Relaxed structures: P63/mmc Tc(10-11) on Fm-3m Cu(110)

4 cells of Tc(10-11) on 6 of Cu(110), with [11-2-3] along [1-10]; the film is strained by +2.1% and −2.7% in the plane and +0.7% along its normal. The learned potential PET-MAD placed the film on the substrate, for up to three pairs of terminations. DFT then relaxed up to 6 Å on each side of the interface, with the rest of the substrate held and the rest of the film rigid, and the same atoms of each slab alone.

The interface (Cu60Tc48), relaxed in r2SCAN+rVV10:
108
Lattice="-5.0479 0 0 -2.5239 -10.7081 0 0 0 38.4" pbc="T T F"
Cu -6.306 -8.925 7.357
Cu -3.782 -8.925 7.357
Cu -6.306 -5.356 7.357
Cu -3.782 -5.356 7.357
Cu -3.782 -1.787 7.357
Cu -1.258 -1.787 7.357
Cu -5.044 -7.141 8.492
Cu -2.52 -7.141 8.492
Cu -5.044 -3.571 8.492
Cu -2.52 -3.571 8.492
Cu -5.044 -0.002 8.492
Cu -2.52 -0.002 8.492
Cu -6.305 -8.923 9.79
Cu -3.781 -8.923 9.79
Cu -6.305 -5.354 9.79
Cu -3.781 -5.354 9.79
Cu -3.781 -1.784 9.79
Cu -1.257 -1.784 9.79
Cu -5.046 -7.139 11.025
Cu -2.523 -7.139 11.025
Cu -5.046 -3.57 11.025
Cu -2.523 -3.57 11.025
Cu -5.046 0 11.025
Cu -2.523 0 11.025
Cu -6.31 -8.924 12.263
Cu -3.786 -8.924 12.263
Cu -3.786 -5.354 12.263
Cu -1.262 -5.354 12.263
Cu -3.786 -1.785 12.263
Cu -1.262 -1.785 12.263
Cu -5.049 -10.696 13.487
Cu -2.531 -10.695 13.499
Cu -2.532 -3.623 13.539
Cu -5.043 -7.086 13.55
Cu -2.52 -7.082 13.553
Cu -5.065 -3.626 13.565
Cu -3.818 -1.856 14.694
Cu -6.3 -8.824 14.77
Cu -3.77 -8.819 14.777
Cu -1.286 -1.861 14.768
Cu -1.263 -5.354 14.896
Cu -3.798 -5.349 14.871
Cu -5.045 -10.665 15.866
Cu -2.529 -10.682 15.892
Cu -2.532 -3.667 16.12
Cu -2.542 -7.052 16.189
Cu -5.046 -7.039 16.175
Cu -5.055 -3.68 16.3
Cu -3.648 -1.68 17.018
Cu -6.471 -9.044 17.209
Cu -3.943 -9.04 17.234
Cu -1.13 -1.609 17.182
Cu -1.348 -5.39 17.75
Cu -3.878 -5.115 18.195
Cu -2.62 -0.094 18.435
Cu -5.462 -7.467 18.537
Cu -2.185 -3.228 18.479
Cu -2.576 -10.633 18.642
Cu -2.928 -7.461 18.608
Cu -4.628 -2.691 18.773
Tc -4.229 -9.383 20.34
Tc -5.689 -4.158 20.421
Tc -1.261 -1.502 20.37
Tc -4.47 -6.465 20.489
Tc -6.646 -8.697 20.576
Tc -2.066 -6.157 20.618
Tc -3.686 -0.74 20.701
Tc -3.137 -3.504 20.792
Tc -2.881 -10.543 22.409
Tc -3.507 -7.923 22.48
Tc -4.771 -2.488 22.457
Tc -4.117 -5.168 22.56
Tc -5.372 -9.762 22.683
Tc -6.016 -7.1 22.722
Tc -2.22 -1.72 22.727
Tc -1.559 -4.391 22.788
Tc -7.13 -8.888 24.542
Tc -2.708 -6.215 24.556
Tc -3.373 -3.491 24.578
Tc -4.023 -0.842 24.55
Tc -4.576 -8.134 24.841
Tc -1.452 -0.093 24.83
Tc -5.232 -5.455 24.882
Tc -0.819 -2.777 24.871
Tc -5.748 -9.909 26.615
Tc -6.379 -7.232 26.615
Tc -1.962 -4.555 26.615
Tc -2.594 -1.878 26.615
Tc -3.223 -9.156 26.963
Tc -3.854 -6.479 26.963
Tc -4.485 -3.802 26.963
Tc -5.116 -1.125 26.963
Tc -4.996 -8.265 28.781
Tc -5.627 -5.588 28.781
Tc -1.21 -2.911 28.781
Tc -1.841 -0.234 28.781
Tc -6.882 -10.181 29.024
Tc -2.465 -7.504 29.024
Tc -3.096 -4.827 29.024
Tc -3.727 -2.15 29.024
Tc -3.554 -9.326 30.826
Tc -4.185 -6.649 30.826
Tc -4.816 -3.971 30.826
Tc -0.399 -1.294 30.826
Tc -6.137 -8.304 31.07
Tc -1.72 -5.627 31.07
Tc -2.351 -2.95 31.07
Tc -2.982 -0.273 31.07

The strained slab of P63/mmc Tc(10-11) alone (Tc48), relaxed in r2SCAN+rVV10:
48
Lattice="-5.0479 0 0 -2.5239 -10.7081 0 0 0 24" pbc="T T F"
Tc -4.318 -9.419 6.718
Tc -4.915 -6.735 6.713
Tc -5.573 -4.06 6.718
Tc -1.131 -1.379 6.712
Tc -6.871 -8.555 6.973
Tc -2.441 -5.891 6.974
Tc -3.085 -3.203 6.973
Tc -3.711 -0.542 6.975
Tc -2.929 -10.399 8.717
Tc -3.561 -7.726 8.725
Tc -4.191 -5.047 8.718
Tc -4.823 -2.372 8.726
Tc -5.409 -9.641 8.967
Tc -6.037 -6.962 8.963
Tc -1.622 -4.287 8.967
Tc -2.251 -1.608 8.964
Tc -2.193 -8.765 10.829
Tc -2.824 -6.088 10.828
Tc -3.454 -3.411 10.828
Tc -4.086 -0.733 10.828
Tc -4.047 -10.678 11.105
Tc -4.679 -8 11.106
Tc -5.309 -5.324 11.105
Tc -0.892 -2.646 11.106
Tc -5.814 -9.794 12.875
Tc -6.445 -7.117 12.875
Tc -2.028 -4.44 12.875
Tc -2.659 -1.763 12.875
Tc -3.289 -9.041 13.223
Tc -3.92 -6.364 13.223
Tc -4.551 -3.687 13.223
Tc -5.182 -1.01 13.223
Tc -5.061 -8.15 15.042
Tc -5.692 -5.473 15.042
Tc -1.276 -2.796 15.042
Tc -1.907 -0.119 15.042
Tc -6.947 -10.066 15.284
Tc -2.53 -7.389 15.284
Tc -3.161 -4.712 15.284
Tc -3.792 -2.035 15.284
Tc -3.62 -9.211 17.087
Tc -4.251 -6.534 17.087
Tc -4.882 -3.857 17.087
Tc -0.465 -1.18 17.087
Tc -6.202 -8.189 17.331
Tc -1.785 -5.512 17.331
Tc -2.416 -2.835 17.331
Tc -3.047 -0.158 17.331
